Relaxed structures from a DFT study of an O vacancy near the interface of SiO2 on Si(001)

They can include metastable forms and reference structures, such as a clean host or a free molecule. Learned potentials proposed many of the starting structures, and made any amorphous part.

A periodic cell (H6O85Si166, charge +1, net moment 1 μB), relaxed in r2SCAN:
257
Lattice="12.1738 0 0 0 12.1738 0 -0.3008 0.1299 29.8115" pbc="T T T"
O 3.793 1.357 0.134
O 5.984 6.051 0.087
Si 9.366 11.23 0.14
Si 2.464 8.935 0.435
Si 2.255 0.882 0.515
O 10.431 10.072 0.489
Si 4.503 5.528 0.638
Si 11.736 7.668 0.629
Si 7.119 10.551 0.635
Si 5.269 1.885 0.663
Si 11.917 3.878 0.733
Si 7.467 6.603 0.675
Si 9.561 3.275 0.877
O 9.897 0.294 1.019
Si 2.32 10.965 1.695
Si 3.529 7.315 1.824
Si 6.106 0.067 1.915
Si 1.143 2.416 1.927
Si 7.209 8.573 1.933
Si 10.919 9.414 1.937
Si 8.422 4.953 2.027
Si 12.119 5.84 1.958
Si 4.832 3.702 2.052
Si 9.669 1.393 2.214
Si 5.331 7.995 3.241
Si 0.514 10.409 3.176
Si 4.175 11.55 3.15
Si 2.932 3.124 3.307
Si 1.767 6.626 3.252
Si 9.044 9.082 3.333
Si 7.802 0.687 3.422
Si 11.591 1.786 3.436
Si 6.65 4.262 3.399
Si 10.259 5.544 3.372
Si 1.13 8.537 4.543
Si 3.55 1.209 4.565
Si 5.997 6.161 4.634
Si 4.754 9.791 4.628
Si 10.888 3.677 4.687
Si 2.368 4.904 4.715
Si 8.444 10.959 4.66
Si -0.046 12.111 4.721
Si 7.21 2.473 4.788
Si 9.658 7.331 4.755
Si 1.781 0.606 6.02
Si 5.336 1.829 6.022
Si 0.526 4.301 6.047
Si 4.204 5.52 6.034
Si 11.525 7.964 6.018
Si 2.932 9.148 5.974
Si 6.598 10.364 6.007
Si 10.26 11.557 6.043
Si 9.074 3.068 6.073
Si 7.804 6.723 6.053
Si 9.672 1.227 7.398
Si 1.145 2.452 7.371
Si 4.778 3.672 7.382
Si 8.434 4.897 7.412
Si -0.068 6.132 7.392
Si 3.571 7.346 7.377
Si 7.208 8.552 7.402
Si 10.881 9.754 7.413
Si 2.358 10.961 7.381
Si 5.988 12.189 7.378
Si 7.823 0.638 8.734
Si 11.496 1.856 8.746
Si 2.958 3.078 8.742
Si 10.273 5.521 8.749
Si 4.173 11.572 8.748
Si 6.603 4.271 8.757
Si 1.756 6.726 8.75
Si 5.392 7.937 8.765
Si 9.043 9.142 8.767
Si 0.53 10.393 8.758
Si -0.074 0.053 10.12
Si 3.563 1.246 10.093
Si 7.232 2.459 10.115
Si 10.899 3.693 10.109
Si 2.374 4.9 10.115
Si 5.99 6.093 10.132
Si 9.639 7.306 10.135
Si 1.125 8.55 10.096
Si 4.786 9.765 10.117
Si 8.435 10.995 10.098
Si 5.391 1.85 11.449
Si 2.949 9.143 11.447
Si 1.747 0.664 11.485
Si 9.061 3.106 11.468
Si 0.568 4.28 11.476
Si 4.172 5.5 11.523
Si 7.816 6.681 11.51
Si 11.479 7.93 11.461
Si 6.61 10.398 11.463
Si 10.256 11.627 11.456
Si 9.676 1.299 12.822
Si -0.035 6.105 12.814
Si 7.188 8.552 12.791
Si 10.831 9.772 12.773
Si 2.335 10.968 12.777
Si 5.997 12.228 12.829
Si 1.188 2.487 12.896
Si 4.807 3.644 12.855
Si 8.446 4.867 12.924
Si 3.533 7.353 12.859
Si 8.989 9.202 14.125
Si 0.498 10.335 14.097
Si 4.146 11.564 14.14
Si 7.826 0.754 14.166
Si 11.494 1.904 14.209
Si 10.356 5.515 14.194
Si 5.375 7.986 14.173
Si 3.051 3.022 14.295
Si 6.578 4.231 14.288
Si 1.734 6.708 14.254
Si 9.723 7.409 15.444
Si 8.369 11.074 15.442
Si -0.098 12.166 15.429
Si 5.979 6.172 15.5
Si 3.599 1.115 15.64
Si 10.922 3.707 15.638
Si 2.499 4.905 15.609
Si 1.048 8.557 15.565
Si 4.779 9.793 15.559
Si 7.151 2.398 15.762
Si 7.948 6.597 16.663
Si 10.278 11.453 16.728
Si 1.782 0.124 16.814
Si 2.827 9.375 16.817
Si 6.446 10.937 16.791
Si 8.893 3.559 16.898
Si 0.675 4.329 16.927
Si 11.248 8.478 16.897
Si 5.541 1.057 17.028
Si 4.302 5.587 17.023
O 8.298 5.071 17.149
O 10.73 9.973 17.269
O 2.32 10.84 17.331
O 0.34 5.779 17.591
H 4.787 4.372 17.746
H 10.03 0.167 17.896
O 7.855 7.628 17.929
O 1.298 0.793 18.221
O 1.061 3.383 18.209
O 3.065 8.453 18.169
O 6.901 10.174 18.191
O 9.238 3.114 18.444
O 11.341 7.865 18.413
Si 4.141 7.329 18.644
Si 11.682 6.357 18.843
Si 7.034 8.686 18.82
O 10.325 5.513 19.037
O 5.539 8.092 18.969
Si 1.61 2.127 19.056
Si 4.611 1.353 19.242
O 3.219 2.233 19.282
Si 9.653 4.165 19.613
O 4.268 12.037 19.842
O 3.707 6.769 20.134
O 0.419 6.322 20.163
O 7.824 8.82 20.226
O 5.635 2.062 20.29
O 0.803 2.005 20.462
O 10.769 3.45 20.507
O 8.368 4.594 20.471
H 2.071 11.04 20.655
O 6.05 5.734 20.813
O 10.595 0.898 21.123
H 2.386 7.983 21.073
O 8.738 11.153 21.132
Si 3.415 11.411 21.085
Si 11.545 2.223 21.172
O 7.995 1.47 21.297
Si 4.694 6.411 21.381
Si 7.237 4.925 21.548
Si 8.117 9.714 21.536
Si 6.524 2.027 21.636
Si 0.533 6.938 21.642
Si 9.155 0.423 21.7
O 4.177 10.123 21.695
O 1.714 8.031 21.763
O 11.31 7.649 22.035
O 6.668 3.543 22.18
O 5.085 7.74 22.207
O 3.311 0.35 22.278
O 3.946 5.328 22.316
O 6.716 9.88 22.322
O 9.181 9.042 22.537
O 0.763 5.672 22.631
Si 5.232 9.302 22.584
O 11.782 2.648 22.722
O 5.798 1.124 22.804
O 7.764 5.844 22.779
O 3.826 2.768 23.103
Si 4.237 1.228 23.247
O 9.973 4.575 23.173
Si 10.38 8.22 23.204
O 9.222 0.4 23.326
Si 3.855 4.307 23.555
Si 11.006 3.53 23.832
Si 8.956 5.64 23.851
O 9.742 7.027 24.101
Si 1.07 5.328 24.166
O 11.284 9.112 24.235
O 4.961 9.491 24.188
O 2.458 4.543 24.322
O 11.499 0.407 24.587
Si 9.953 0.941 24.643
O 5.057 4.56 24.62
O 1.733 11.318 24.608
O -0.089 4.333 24.735
O 3.951 0.698 24.804
O 10.11 2.538 24.752
O 1.143 6.701 25.001
O 4.763 7.102 25.128
O 8.438 5.071 25.262
Si 5.407 8.551 25.437
Si 0.404 11.794 25.404
O 7.029 8.517 25.596
Si 2.839 12.027 25.575
Si 4.985 5.657 25.812
Si 11.148 9.241 25.85
O 9.219 0.403 25.945
O 9.575 9.346 26.116
O 1.498 0.819 26.261
O -0.243 10.633 26.293
Si 1.129 7.315 26.49
O 2.231 8.507 26.569
Si 8.047 9.252 26.628
Si 7.775 5.09 26.729
O 6.333 5.811 26.667
O 11.847 8.028 26.665
O 3.763 5.24 26.761
O 7.49 10.766 26.781
O 3.225 11.05 26.772
O 4.789 9.051 26.856
H -0.272 2.322 27.151
O 7.423 3.588 27.192
Si 8.328 12.088 27.187
Si 3.296 9.482 27.297
Si 1.111 2.039 27.526
O 2.002 3.399 27.53
O 1.414 6.083 27.528
O 7.313 1.055 27.679
O 8.754 5.893 27.741
Si 2.569 4.945 27.782
O 8.121 8.468 28.034
Si 7.281 2.513 28.382
O 9.334 11.71 28.385
O 1.231 1.114 28.829
Si 8.734 7.155 28.797
O 3.033 9.411 28.878
O 5.876 2.555 29.199
H 6.059 10.473 29.183
O 8.556 2.78 29.329
O 3.185 5.112 29.261
O 10.265 7.447 29.309
O 0.679 8.442 29.798

A periodic cell (H6O85Si166, charge +2), relaxed in r2SCAN:
257
Lattice="12.1738 0 0 0 12.1738 0 -0.3008 0.1299 29.8115" pbc="T T T"
O 0.988 8.269 -0.001
O 3.816 1.336 0.107
O 5.988 6.043 0.08
Si 9.393 11.217 0.132
Si 2.476 8.911 0.423
Si 2.285 0.846 0.476
O 10.451 10.047 0.479
Si 5.287 1.873 0.643
Si 4.506 5.517 0.626
Si 11.737 7.646 0.624
Si 7.141 10.545 0.619
Si 7.468 6.601 0.657
Si 9.5 3.258 0.885
Si 11.871 3.829 0.929
O 9.934 0.266 1.035
Si 2.339 10.946 1.678
Si 3.545 7.306 1.818
Si 6.122 0.059 1.898
Si 1.226 2.388 1.92
Si 7.217 8.57 1.921
Si 10.93 9.405 1.936
Si 4.849 3.69 2.037
Si 8.411 4.963 2.033
Si 12.123 5.834 2.024
Si 9.666 1.377 2.208
Si 4.191 11.546 3.138
Si 5.343 7.995 3.235
Si 0.533 10.408 3.159
Si 2.966 3.131 3.32
Si 1.793 6.641 3.265
Si 9.047 9.088 3.324
Si 7.798 0.686 3.42
Si 11.592 1.837 3.416
Si 6.647 4.262 3.402
Si 10.236 5.546 3.399
Si 1.146 8.549 4.549
Si 3.572 1.198 4.566
Si 6.004 6.165 4.634
Si 4.769 9.792 4.622
Si 10.893 3.693 4.712
Si 2.381 4.906 4.722
Si 8.453 10.964 4.654
Si -0.021 12.126 4.691
Si 7.222 2.475 4.786
Si 9.66 7.353 4.763
Si 1.792 0.618 6.011
Si 5.351 1.835 6.023
Si 4.216 5.527 6.038
Si 11.539 7.972 6.016
Si 2.95 9.157 5.974
Si 6.61 10.371 6.002
Si 10.275 11.581 6.021
Si 9.077 3.07 6.083
Si 0.542 4.312 6.055
Si 7.809 6.728 6.055
Si 9.685 1.231 7.4
Si 1.159 2.458 7.372
Si 4.79 3.675 7.382
Si 8.446 4.905 7.414
Si -0.055 6.143 7.395
Si 3.582 7.354 7.379
Si 7.22 8.56 7.4
Si 10.901 9.773 7.398
Si 2.368 10.966 7.377
Si 6 12.192 7.377
Si 7.833 0.644 8.732
Si 11.507 1.866 8.744
Si 2.971 3.086 8.743
Si 10.286 5.529 8.748
Si 4.182 11.586 8.743
Si 6.613 4.28 8.757
Si 1.768 6.736 8.751
Si 5.404 7.945 8.765
Si 9.057 9.158 8.756
Si 0.541 10.405 8.754
Si -0.061 0.063 10.118
Si 3.575 1.255 10.095
Si 7.246 2.466 10.112
Si 10.912 3.702 10.108
Si 2.387 4.908 10.114
Si 6.003 6.102 10.131
Si 9.654 7.321 10.125
Si 1.136 8.56 10.094
Si 4.796 9.774 10.111
Si 8.448 11.002 10.095
Si 5.403 1.86 11.447
Si 2.959 9.154 11.444
Si 1.758 0.674 11.484
Si 9.074 3.116 11.465
Si 0.582 4.288 11.473
Si 4.185 5.509 11.52
Si 7.832 6.694 11.505
Si 11.49 7.94 11.458
Si 6.62 10.409 11.459
Si 10.267 11.638 11.452
Si 6.011 0.064 12.827
Si 9.688 1.308 12.819
Si -0.02 6.115 12.809
Si 7.201 8.562 12.786
Si 10.844 9.783 12.767
Si 2.348 10.977 12.774
Si 1.201 2.497 12.895
Si 4.821 3.653 12.852
Si 8.461 4.879 12.917
Si 3.547 7.362 12.854
Si 9.002 9.215 14.122
Si 0.509 10.344 14.095
Si 4.157 11.573 14.137
Si 7.838 0.764 14.164
Si 11.506 1.913 14.205
Si 10.372 5.524 14.19
Si 5.388 7.995 14.17
Si 3.064 3.031 14.292
Si 6.594 4.241 14.284
Si 1.748 6.715 14.251
Si 9.736 7.418 15.434
Si 8.382 11.084 15.439
Si -0.086 12.175 15.424
Si 5.993 6.18 15.495
Si 3.614 1.124 15.636
Si 10.937 3.715 15.633
Si 2.515 4.914 15.605
Si 1.06 8.564 15.558
Si 4.793 9.803 15.553
Si 7.164 2.408 15.759
Si 7.963 6.607 16.66
Si 10.291 11.463 16.727
Si 1.794 0.133 16.808
Si 2.84 9.381 16.816
Si 6.459 10.947 16.791
Si 8.909 3.567 16.894
Si 0.689 4.337 16.925
Si 11.26 8.485 16.897
Si 5.554 1.066 17.026
Si 4.317 5.594 17.02
O 8.316 5.081 17.139
O 10.745 9.982 17.262
O 2.333 10.848 17.322
O 0.35 5.789 17.578
H 4.803 4.374 17.735
H 10.043 0.177 17.895
O 7.87 7.64 17.92
O 1.309 0.803 18.21
O 1.075 3.392 18.205
O 3.078 8.456 18.161
O 6.915 10.182 18.187
O 9.256 3.12 18.436
O 11.35 7.869 18.408
Si 4.155 7.334 18.642
Si 11.698 6.362 18.84
Si 7.047 8.694 18.817
O 10.345 5.515 19.038
O 5.552 8.1 18.958
Si 1.623 2.134 19.053
Si 4.622 1.356 19.241
O 3.232 2.237 19.274
Si 9.671 4.167 19.611
O 4.279 12.038 19.832
O 0.449 6.33 20.149
O 3.723 6.772 20.129
O 7.835 8.823 20.222
O 5.647 2.064 20.287
O 0.817 2.005 20.456
O 10.783 3.447 20.504
O 8.382 4.594 20.463
H 2.09 11.03 20.651
O 6.065 5.736 20.805
O 10.608 0.893 21.116
H 2.406 7.993 21.084
O 8.745 11.154 21.128
Si 3.433 11.405 21.078
Si 11.558 2.218 21.167
O 8.011 1.474 21.286
Si 4.709 6.408 21.377
Si 7.252 4.926 21.54
Si 8.133 9.712 21.534
Si 6.54 2.028 21.631
Si 0.558 6.93 21.636
Si 9.167 0.423 21.692
O 4.203 10.119 21.684
O 1.737 8.022 21.776
O 11.331 7.635 22.026
O 6.681 3.545 22.175
O 5.097 7.734 22.208
O 3.331 0.343 22.273
O 3.962 5.319 22.308
O 6.737 9.866 22.331
O 9.207 9.04 22.525
O 0.783 5.656 22.616
Si 5.249 9.296 22.581
O 11.795 2.637 22.719
O 5.818 1.123 22.799
O 7.782 5.844 22.77
O 3.839 2.76 23.102
Si 4.257 1.222 23.24
O 9.99 4.568 23.166
Si 10.402 8.214 23.191
O 9.23 0.403 23.32
Si 3.873 4.301 23.548
Si 11.022 3.522 23.826
Si 8.976 5.638 23.838
O 9.761 7.024 24.092
Si 1.087 5.318 24.152
O 11.307 9.103 24.225
O 4.971 9.486 24.186
O 2.479 4.542 24.322
O 11.51 0.394 24.575
Si 9.967 0.937 24.634
O 5.076 4.554 24.614
O 1.75 11.307 24.593
O -0.07 4.324 24.728
O 3.972 0.686 24.799
O 10.13 2.533 24.754
O 1.153 6.693 24.986
O 4.774 7.095 25.132
O 8.457 5.071 25.251
Si 5.419 8.545 25.432
Si 0.418 11.779 25.384
O 7.042 8.508 25.593
Si 2.856 12.015 25.561
Si 5.002 5.648 25.806
Si 11.167 9.23 25.837
O 9.237 0.396 25.939
O 9.594 9.338 26.105
O 1.514 0.812 26.246
O -0.223 10.622 26.283
Si 1.14 7.303 26.473
O 2.244 8.493 26.558
Si 8.068 9.238 26.616
Si 7.789 5.074 26.711
O 6.35 5.801 26.665
O 11.861 8.018 26.66
O 3.787 5.223 26.764
O 7.515 10.751 26.791
O 3.23 11.04 26.767
O 4.803 9.046 26.854
H -0.26 2.311 27.141
O 7.435 3.567 27.162
Si 8.351 12.077 27.181
Si 3.306 9.471 27.282
Si 1.126 2.022 27.498
O 2.008 3.388 27.531
O 1.425 6.069 27.515
O 7.329 1.035 27.681
O 8.767 5.858 27.744
Si 2.582 4.933 27.768
O 8.149 8.447 28.022
Si 7.288 2.502 28.354
O 9.362 11.713 28.385
O 1.24 1.103 28.812
Si 8.742 7.13 28.781
O 3.033 9.392 28.867
O 5.891 2.554 29.185
H 6.081 10.472 29.167
O 8.562 2.786 29.309
O 3.181 5.101 29.259
O 10.274 7.407 29.315

A periodic cell (H6O85Si166, charge +1, net moment 1 μB), relaxed in r2SCAN:
257
Lattice="12.1738 0 0 0 12.1738 0 -0.3008 0.1299 29.8115" pbc="T T T"
O 0.989 8.315 -0.001
O 5.986 6.043 0.083
Si 9.39 11.244 0.1
O 3.87 1.368 0.208
Si 2.481 8.942 0.405
Si 2.315 0.895 0.484
O 10.445 10.078 0.468
Si 4.493 5.52 0.598
Si 7.474 6.598 0.647
Si 11.745 7.67 0.619
Si 7.143 10.559 0.614
Si 5.337 1.917 0.702
Si 11.944 3.905 0.695
Si 9.593 3.279 0.871
O 9.909 0.288 1.017
Si 2.351 10.975 1.691
Si 3.54 7.315 1.81
Si 6.15 0.067 1.927
Si 1.145 2.413 1.901
Si 7.222 8.575 1.914
Si 10.928 9.428 1.916
Si 8.436 4.954 2.018
Si 12.125 5.856 1.973
Si 4.842 3.729 2.07
Si 9.689 1.391 2.207
Si 4.203 11.553 3.142
Si 1.785 6.63 3.245
Si 5.346 7.995 3.223
Si 0.536 10.412 3.157
Si 2.934 3.121 3.292
Si 9.057 9.082 3.316
Si 7.835 0.683 3.432
Si 11.615 1.779 3.426
Si 6.668 4.277 3.401
Si 10.268 5.544 3.372
Si 1.147 8.543 4.54
Si 3.57 1.212 4.56
Si 6.012 6.17 4.637
Si 4.775 9.79 4.623
Si 10.901 3.67 4.685
Si 2.377 4.9 4.711
Si 8.467 10.952 4.666
Si -0.028 12.109 4.715
Si 7.227 2.474 4.786
Si 9.672 7.335 4.75
Si 1.798 0.605 6.013
Si 5.351 1.833 6.018
Si 0.538 4.303 6.043
Si 4.216 5.519 6.026
Si 11.54 7.966 6.011
Si 2.951 9.152 5.967
Si 6.615 10.363 6.003
Si 10.282 11.555 6.041
Si 9.087 3.068 6.072
Si 7.821 6.731 6.052
Si 9.686 1.226 7.398
Si 1.159 2.45 7.367
Si 4.791 3.672 7.381
Si 8.447 4.899 7.41
Si -0.058 6.134 7.39
Si 3.583 7.347 7.372
Si 7.223 8.556 7.406
Si 10.899 9.753 7.414
Si 2.376 10.962 7.38
Si 6.003 12.191 7.375
Si 7.835 0.639 8.731
Si 11.508 1.857 8.743
Si 2.971 3.077 8.739
Si 10.286 5.521 8.748
Si 1.77 6.726 8.745
Si 4.187 11.575 8.746
Si 6.617 4.272 8.754
Si 5.404 7.936 8.762
Si 9.059 9.146 8.768
Si 0.546 10.395 8.756
Si -0.061 0.054 10.118
Si 3.577 1.246 10.095
Si 7.244 2.46 10.114
Si 10.91 3.692 10.108
Si 2.385 4.898 10.111
Si 6 6.093 10.13
Si 9.649 7.306 10.132
Si 1.139 8.55 10.092
Si 4.799 9.765 10.114
Si 8.449 10.999 10.098
Si 5.403 1.852 11.449
Si 2.961 9.142 11.447
Si 1.758 0.664 11.484
Si 9.073 3.106 11.466
Si 0.582 4.279 11.473
Si 4.185 5.496 11.521
Si 7.827 6.682 11.509
Si 11.491 7.93 11.456
Si 6.621 10.402 11.462
Si 10.266 11.633 11.456
Si 6.008 0.057 12.831
Si 9.686 1.302 12.826
Si -0.022 6.106 12.807
Si 7.197 8.553 12.786
Si 10.841 9.772 12.763
Si 2.349 10.968 12.774
Si 1.201 2.487 12.896
Si 4.818 3.643 12.858
Si 8.452 4.866 12.919
Si 3.546 7.349 12.855
Si 8.998 9.208 14.125
Si 0.505 10.333 14.091
Si 4.154 11.565 14.143
Si 7.833 0.759 14.172
Si 11.504 1.91 14.209
Si 10.367 5.516 14.186
Si 5.386 7.986 14.176
Si 3.063 3.017 14.298
Si 6.592 4.228 14.293
Si 1.748 6.698 14.256
Si 9.732 7.409 15.43
Si 8.373 11.075 15.442
Si -0.092 12.164 15.417
Si 5.988 6.17 15.498
Si 3.61 1.112 15.647
Si 10.93 3.717 15.634
Si 2.514 4.896 15.614
Si 1.059 8.552 15.554
Si 4.79 9.795 15.557
Si 7.154 2.395 15.776
Si 7.96 6.601 16.666
Si 10.287 11.456 16.725
Si 1.782 0.12 16.81
Si 2.837 9.368 16.823
Si 6.45 10.944 16.803
Si 8.904 3.56 16.903
Si 0.678 4.337 16.934
Si 11.257 8.475 16.897
Si 4.317 5.583 17.029
Si 5.538 1.061 17.057
O 8.307 5.073 17.135
O 10.744 9.973 17.25
O 2.326 10.835 17.321
O 0.384 5.8 17.584
H 4.808 4.359 17.732
H 10.043 0.168 17.894
O 7.873 7.64 17.917
O 1.266 0.787 18.199
O 1.012 3.371 18.206
O 3.078 8.438 18.159
O 6.914 10.175 18.19
O 9.261 3.115 18.438
O 11.349 7.862 18.403
Si 4.158 7.322 18.655
Si 11.713 6.359 18.846
Si 7.052 8.688 18.828
O 5.556 8.091 18.948
O 10.368 5.493 19
Si 1.57 2.114 19.054
O 3.18 2.239 19.238
Si 4.577 1.375 19.273
Si 9.681 4.166 19.613
O 4.253 12.069 19.885
O 3.728 6.753 20.131
O 0.443 6.341 20.163
O 7.849 8.818 20.221
O 5.562 2.153 20.295
O 8.393 4.632 20.439
O 0.778 1.974 20.456
O 10.784 3.453 20.515
H 2.075 11.085 20.73
O 6.07 5.728 20.806
O 10.556 0.915 21.143
O 7.936 1.451 21.102
H 2.412 8.008 21.099
O 8.741 11.15 21.137
Si 11.535 2.214 21.199
Si 3.43 11.423 21.155
Si 4.711 6.386 21.389
Si 7.272 4.934 21.54
Si 8.134 9.708 21.546
Si 6.518 2.042 21.599
Si 9.085 0.458 21.66
Si 0.551 6.953 21.654
O 4.194 10.092 21.665
O 1.718 8.061 21.764
O 11.32 7.647 22.036
O 6.736 3.54 22.167
O 5.09 7.719 22.207
O 3.966 5.291 22.305
O 6.723 9.857 22.31
O 3.377 0.316 22.375
O 9.195 9.03 22.538
O 0.8 5.683 22.626
Si 5.239 9.284 22.582
O 11.808 2.651 22.733
O 5.848 1.129 22.776
O 7.8 5.856 22.763
O 3.872 2.748 23.137
O 9.99 4.561 23.175
Si 10.404 8.228 23.219
O 8.997 0.565 23.274
Si 4.312 1.209 23.336
Si 3.874 4.289 23.567
Si 8.985 5.639 23.845
Si 11.026 3.519 23.854
O 9.768 7.022 24.104
Si 1.088 5.342 24.17
O 11.307 9.124 24.227
O 4.976 9.476 24.176
O 2.476 4.551 24.323
O 11.266 0.199 24.438
Si 9.843 0.945 24.587
O 5.079 4.581 24.62
O -0.078 4.358 24.733
O 10.131 2.526 24.757
O 4.143 0.721 24.89
O 1.162 6.724 24.991
O 1.676 11.987 24.966
O 8.441 5.072 25.249
O 4.768 7.113 25.173
Si 5.411 8.571 25.45
O 7.037 8.52 25.602
Si 0.185 12.124 25.587
Si 4.992 5.658 25.828
Si 11.185 9.338 25.837
Si 2.94 0.271 25.911
O 9.062 0.467 25.896
O 9.589 9.383 26.09
O -0.262 10.722 26.3
Si 1.149 7.37 26.47
O 2.255 8.557 26.546
O 0.275 1.285 26.554
Si 8.072 9.259 26.612
Si 7.788 5.072 26.715
O 6.347 5.792 26.686
O 11.877 8.101 26.651
O 3.782 5.211 26.776
O 7.476 10.752 26.823
O 3.233 11.132 26.842
O 4.796 9.11 26.851
O 7.451 3.564 27.18
Si 8.291 12.1 27.181
Si 1.666 1.779 27.32
Si 3.297 9.566 27.268
O 1.929 3.414 27.499
O 1.442 6.128 27.509
Si 2.541 4.927 27.75
O 8.772 5.862 27.741
O 7.275 1.033 27.762
O 8.164 8.457 28.016
Si 7.306 2.518 28.391
O 9.345 11.738 28.355
O 1.391 1.12 28.799
Si 8.752 7.139 28.768
O 3.042 9.406 28.867
H -0.111 4.272 29.1
H 6.045 10.485 29.188
O 5.925 2.621 29.251
O 8.595 2.79 29.324
O 3.163 5.094 29.251
O 10.277 7.418 29.318
